Relaxed structures: Y2AuP2O

In Y2AuP2O, one O atom in 6 was replaced by F, S or Cl. All runs used one cell of 36 atoms, in which the atoms and the lattice relaxed.

Y2AuP2O (C2/m), relaxed in PBEsol:
{"group": "C2/m", "cell": {"a": 14.438, "b": 4.093, "c": 9.616, "beta": 130.58}, "sites": [["Au", "4i", 0.089, 0.5, 0.8724], ["O", "4i", 0.2188, 0.5, 0.3695], ["P", "4i", 0.054, 0.5, 0.4562], ["P", "4i", 0.1496, 0, 0.0373], ["Y", "4i", 0.1348, 0, 0.3188], ["Y", "4i", 0.1757, 0, 0.7276]]}

Y2AuP2O (C2/m), relaxed in HSE06:
{"group": "C2/m", "cell": {"a": 14.796, "b": 4.12, "c": 9.494, "beta": 129.5}, "sites": [["Au", "4i", 0.0792, 0.5, 0.8657], ["O", "4i", 0.2187, 0.5, 0.3696], ["P", "4i", 0.0583, 0.5, 0.4652], ["P", "4i", 0.1485, 0, 0.0321], ["Y", "4i", 0.1374, 0, 0.3236], ["Y", "4i", 0.1845, 0, 0.7406]]}

F substituting for O in Y2AuP2O (C2/m), 1 in 6, relaxed in r2SCAN:
36
Lattice="7.4711 6.1717 0.246 -7.4711 6.1717 -0.246 1.2919 6.1717 7.3419" pbc="T T T"
P -5.456 6.174 0.039
P 2.024 4.114 0.284
P 2.015 8.227 0.285
Au -1.958 6.197 0.92
Au -1.958 10.286 0.909
Au 5.513 8.203 1.166
Y -4.34 8.237 1.733
Y 3.131 6.164 1.979
Y 3.123 10.286 1.954
Y 0.037 4.114 2.239
Y 0.05 8.236 2.347
Y 0.05 12.337 2.347
O -6.475 8.259 2.523
O 1.002 10.286 2.73
O 0.996 6.142 2.769
P -1.961 6.162 3.35
P -2.014 10.286 3.335
P 5.51 8.239 3.596
P -4.187 10.286 3.761
P 3.335 8.254 4
P 3.335 12.318 4
O 0.299 8.249 4.608
O 0.299 12.323 4.608
F 7.773 10.286 4.875
Y 1.283 6.295 5.006
Y 1.242 10.286 4.984
Y 1.283 14.277 5.006
Y -1.846 8.24 5.377
Y -1.846 12.332 5.377
Y 5.481 10.286 5.647
Au -4.269 10.286 6.175
Au 3.243 8.224 6.427
Au 3.243 12.348 6.427
P -0.732 14.414 7.023
P -0.706 10.286 7.081
P 6.739 12.33 7.269

F substituting for O in Y2AuP2O (C2/m), 1 in 6, relaxed in PBEsol:
36
Lattice="7.2561 6.141 0.0812 -7.2561 6.141 -0.0812 1.0948 6.141 7.2793" pbc="T T T"
P -5.285 6.141 0.21
P 1.991 4.094 0.277
P 1.971 8.189 0.291
Au -2.028 6.162 0.915
Au -2.012 10.235 0.897
Au 5.228 8.167 0.997
Y -4.206 8.197 1.915
Y 3.051 6.132 1.997
Y 3.049 10.235 1.979
Y -0.008 4.094 2.185
Y -0.003 8.195 2.307
Y -0.003 12.275 2.307
O -6.356 8.216 2.641
O 0.9 6.113 2.722
O 0.912 10.235 2.691
P -1.979 6.128 3.323
P -2.03 10.235 3.302
P 5.277 8.201 3.404
P -4.157 10.235 3.902
P 3.142 8.207 3.972
P 3.142 12.263 3.972
O 0.186 8.208 4.579
O 0.186 12.262 4.579
F 7.444 10.235 4.685
Y 1.129 6.258 4.968
Y 1.098 10.235 4.951
Y 1.129 14.212 4.968
Y -1.965 8.201 5.299
Y -1.965 12.269 5.299
Y 5.163 10.235 5.409
Au -4.2 10.235 6.295
Au 3.094 8.177 6.379
Au 3.094 12.293 6.379
P -0.827 10.235 7.018
P 6.4 12.273 7.048
P -0.856 14.338 6.967

F substituting for O in Y2AuP2O (C2/m), 1 in 6, relaxed in HSE06:
36
Lattice="7.4952 6.1655 0.3188 -7.4952 6.1655 -0.3188 1.3678 6.1655 7.3363" pbc="T T T"
P -5.464 6.168 -0.029
P 2.042 4.11 0.299
P 2.031 8.218 0.29
Au -1.926 6.19 0.916
Au -1.929 10.276 0.904
Au 5.57 8.196 1.235
Y -4.364 8.226 1.645
Y 3.119 10.276 1.936
Y 3.131 6.16 1.964
Y 0.058 4.11 2.252
Y 0.074 8.227 2.36
Y 0.074 12.325 2.36
O -6.474 8.252 2.46
O 1.025 10.276 2.735
O 1.021 6.134 2.779
P -1.926 6.158 3.348
P -1.974 10.276 3.336
P 5.569 8.229 3.667
P -4.164 10.276 3.677
P 3.379 8.25 3.992
P 3.379 12.302 3.992
O 0.354 8.241 4.6
O 0.354 12.311 4.6
F 7.851 10.276 4.941
Y 1.338 6.295 4.995
Y 1.295 10.276 4.97
Y 1.338 14.257 4.995
Y -1.77 8.233 5.385
Y -1.77 12.318 5.385
Y 5.579 10.276 5.726
Au -4.246 10.276 6.096
Au 3.291 8.219 6.423
Au 3.291 12.332 6.423
P -0.689 14.399 7.006
P -0.652 10.276 7.066
P 6.806 12.318 7.325

S substituting for O in Y2AuP2O (C2/m), 1 in 6, relaxed in r2SCAN:
36
Lattice="7.4846 6.2619 0.0514 -7.4846 6.2619 -0.0514 1.0929 6.2619 7.3356" pbc="T T T"
P -5.523 6.246 0.172
P 1.962 8.365 0.223
P 2.01 4.175 0.268
Au -2.135 10.437 0.898
Au -2.099 6.254 0.974
Au 5.385 8.357 1.026
Y -4.413 8.319 1.931
Y 3.042 10.437 1.908
Y 3.071 6.292 1.983
Y 0.03 4.175 2.265
Y -0.048 8.379 2.288
Y -0.048 12.494 2.288
O 0.937 6.343 2.706
O -6.547 8.268 2.655
O 0.93 10.437 2.677
P -2.112 10.437 3.331
P -2.076 6.266 3.399
P 5.408 8.345 3.451
P -4.255 10.437 3.871
P 3.265 8.409 3.964
P 3.265 12.464 3.964
O 0.143 8.449 4.596
O 0.143 12.424 4.596
Y 1.203 6.57 5.019
Y 1.099 10.437 4.963
S 7.789 10.437 4.954
Y 1.203 14.303 5.019
Y -1.994 8.394 5.38
Y 5.225 10.437 5.427
Y -1.994 12.479 5.38
Au -4.331 10.437 6.29
Au 3.206 8.348 6.418
Au 3.206 12.525 6.418
P -0.852 10.437 7.125
P 6.529 12.559 7.134
P -0.955 14.576 7.082

S substituting for O in Y2AuP2O (C2/m), 1 in 6, relaxed in PBEsol:
36
Lattice="7.2878 6.2198 -0.0805 -7.2878 6.2198 0.0805 0.9352 6.2198 7.2759" pbc="T T T"
P 1.952 8.312 0.237
P 2.027 4.147 0.269
P -5.336 6.2 0.317
Au 5.138 8.3 0.889
Au -2.226 10.366 0.907
Au -2.15 6.213 0.969
Y 2.98 10.366 1.918
Y 2.992 6.254 1.998
Y -4.296 8.259 2.078
Y 0.019 4.147 2.238
Y -0.097 8.333 2.238
Y -0.097 12.399 2.238
O 0.852 10.366 2.637
O 0.846 6.304 2.665
O -6.442 8.209 2.746
P 5.21 8.289 3.294
P -2.19 10.366 3.31
P -2.078 6.223 3.375
P 3.102 8.347 3.936
P 3.102 12.385 3.936
P -4.304 10.366 3.982
O 0.04 8.408 4.548
O 0.04 12.324 4.548
S 7.512 10.366 4.812
Y 1.002 10.366 4.921
Y 1.085 6.537 4.97
Y 1.085 14.196 4.97
Y 4.97 10.366 5.24
Y -2.073 8.344 5.326
Y -2.073 12.389 5.326
Au 3.097 8.282 6.368
Au -4.321 10.366 6.384
Au 3.097 12.45 6.368
P 6.281 12.467 6.93
P -1.007 14.485 7.011
P -0.906 10.366 7.069

S substituting for O in Y2AuP2O (C2/m), 1 in 6, relaxed in HSE06:
36
Lattice="7.4365 6.2657 0.0338 -7.4365 6.2657 -0.0338 1.0686 6.2657 7.3268" pbc="T T T"
P -5.494 6.249 0.201
P 1.943 8.371 0.235
P 2.002 4.177 0.273
Au -2.144 10.443 0.89
Au -2.105 6.261 0.969
Au 5.331 8.359 1.003
Y -4.401 8.325 1.947
Y 3.004 10.443 1.9
Y 3.036 6.295 1.981
Y 0.028 4.177 2.279
Y -0.055 8.387 2.299
Y -0.055 12.499 2.299
O 0.919 6.35 2.711
O -6.518 8.27 2.677
O 0.914 10.443 2.681
P -2.106 10.443 3.321
P -2.052 6.272 3.394
P 5.385 8.348 3.428
P -4.246 10.443 3.878
P 3.246 8.414 3.953
P 3.246 12.472 3.953
O 0.144 8.46 4.595
O 0.144 12.426 4.595
S 7.748 10.443 4.946
Y 1.182 6.578 5.014
Y 1.086 10.443 4.96
Y 1.182 14.308 5.014
Y -1.988 8.409 5.369
Y 5.185 10.443 5.393
Y -1.988 12.477 5.369
Au -4.325 10.443 6.3
Au 3.212 8.347 6.406
Au 3.212 12.539 6.406
P -1 14.586 7.049
P -0.876 10.443 7.108
P 6.436 12.566 7.083

Cl substituting for O in Y2AuP2O (C2/m), 1 in 6, relaxed in r2SCAN:
36
Lattice="7.5161 6.2424 0.1368 -7.5161 6.2424 -0.1368 1.1826 6.2424 7.3267" pbc="T T T"
P -5.512 6.233 0.112
P 2.004 8.332 0.249
P 2.057 4.162 0.3
Au -2.059 6.254 0.945
Au -2.085 10.404 0.872
Au 5.457 8.311 1.082
Y -4.389 8.301 1.866
Y 3.099 10.404 1.934
Y 3.127 6.265 2.003
Y 0.023 4.162 2.143
Y -0.009 8.343 2.282
Y -0.009 12.465 2.282
O -6.54 8.289 2.609
O 0.976 6.277 2.746
O 0.964 10.404 2.679
P -2.071 10.404 3.314
P -2.039 6.236 3.371
P 5.477 8.329 3.508
P -4.217 10.404 3.821
P 3.32 8.395 3.992
P 3.32 12.413 3.992
O 0.195 8.407 4.578
O 0.195 12.401 4.578
Y 1.272 6.578 5.024
Y 1.144 10.404 4.953
Cl 7.819 10.404 4.966
Y 1.272 14.23 5.024
Y -1.959 8.349 5.358
Y -1.959 12.459 5.358
Y 5.228 10.404 5.503
Au -4.274 10.404 6.236
Au 3.21 8.328 6.446
Au 3.21 12.48 6.446
P -0.847 14.544 7.036
P -0.784 10.404 7.1
P 6.669 12.506 7.173

Cl substituting for O in Y2AuP2O (C2/m), 1 in 6, relaxed in PBEsol:
36
Lattice="7.3248 6.2015 0.0099 -7.3248 6.2015 -0.0099 1.0298 6.2015 7.2707" pbc="T T T"
P 2.074 4.134 0.302
P -5.328 6.191 0.255
P 1.997 8.279 0.265
Au -2.11 6.21 0.94
Au -2.154 10.336 0.882
Au 5.215 8.261 0.95
Y 3.054 6.226 2.022
Y -4.27 8.245 2.013
Y 3.033 10.336 1.954
Y 0.008 4.134 2.108
Y -0.054 8.291 2.233
Y -0.054 12.381 2.233
O 0.882 10.336 2.639
O 0.888 6.233 2.702
O -6.437 8.237 2.692
P -2.048 6.188 3.349
P -2.116 10.336 3.295
P 5.276 8.282 3.359
P -4.223 10.336 3.935
P 3.152 8.332 3.967
P 3.152 12.34 3.967
O 0.097 8.357 4.533
O 0.097 12.315 4.533
Cl 7.531 10.336 4.815
Y 1.036 10.336 4.905
Y 1.156 6.53 4.976
Y 1.156 14.142 4.976
Y -2.037 8.29 5.299
Y 4.982 10.336 5.329
Y -2.037 12.382 5.299
Au -4.23 10.336 6.329
Au 3.085 8.267 6.403
Au 3.085 12.404 6.403
P -0.849 10.336 7.039
P 6.425 12.419 6.991
P -0.9 14.454 6.981

Cl substituting for O in Y2AuP2O (C2/m), 1 in 6, relaxed in HSE06:
36
Lattice="7.4916 6.2385 0.1585 -7.4916 6.2385 -0.1585 1.2 6.2385 7.3158" pbc="T T T"
P -5.482 6.229 0.098
P 2.063 4.159 0.312
P 2.01 8.327 0.256
Au -2.048 6.254 0.941
Au -2.075 10.397 0.867
Au 5.443 8.302 1.099
Y -4.382 8.295 1.841
Y 3.08 10.397 1.927
Y 3.11 6.261 1.999
Y 0.026 4.159 2.148
Y 0.003 8.338 2.287
Y 0.003 12.457 2.287
O -6.512 8.282 2.592
O 0.965 10.397 2.68
O 0.979 6.274 2.75
P -2.045 10.397 3.308
P -2.007 6.232 3.367
P 5.485 8.324 3.526
P -4.195 10.397 3.79
P 3.323 8.392 3.982
P 3.323 12.403 3.982
O 0.213 8.404 4.569
O 0.213 12.391 4.569
Y 1.149 10.397 4.941
Y 1.276 6.575 5.014
Cl 7.815 10.397 4.983
Y 1.276 14.22 5.014
Y -1.927 8.345 5.352
Y -1.927 12.45 5.352
Y 5.235 10.397 5.512
Au -4.25 10.397 6.206
Au 3.22 8.324 6.437
Au 3.22 12.471 6.437
P -0.845 14.536 7.009
P -0.779 10.397 7.083
P 6.646 12.498 7.168
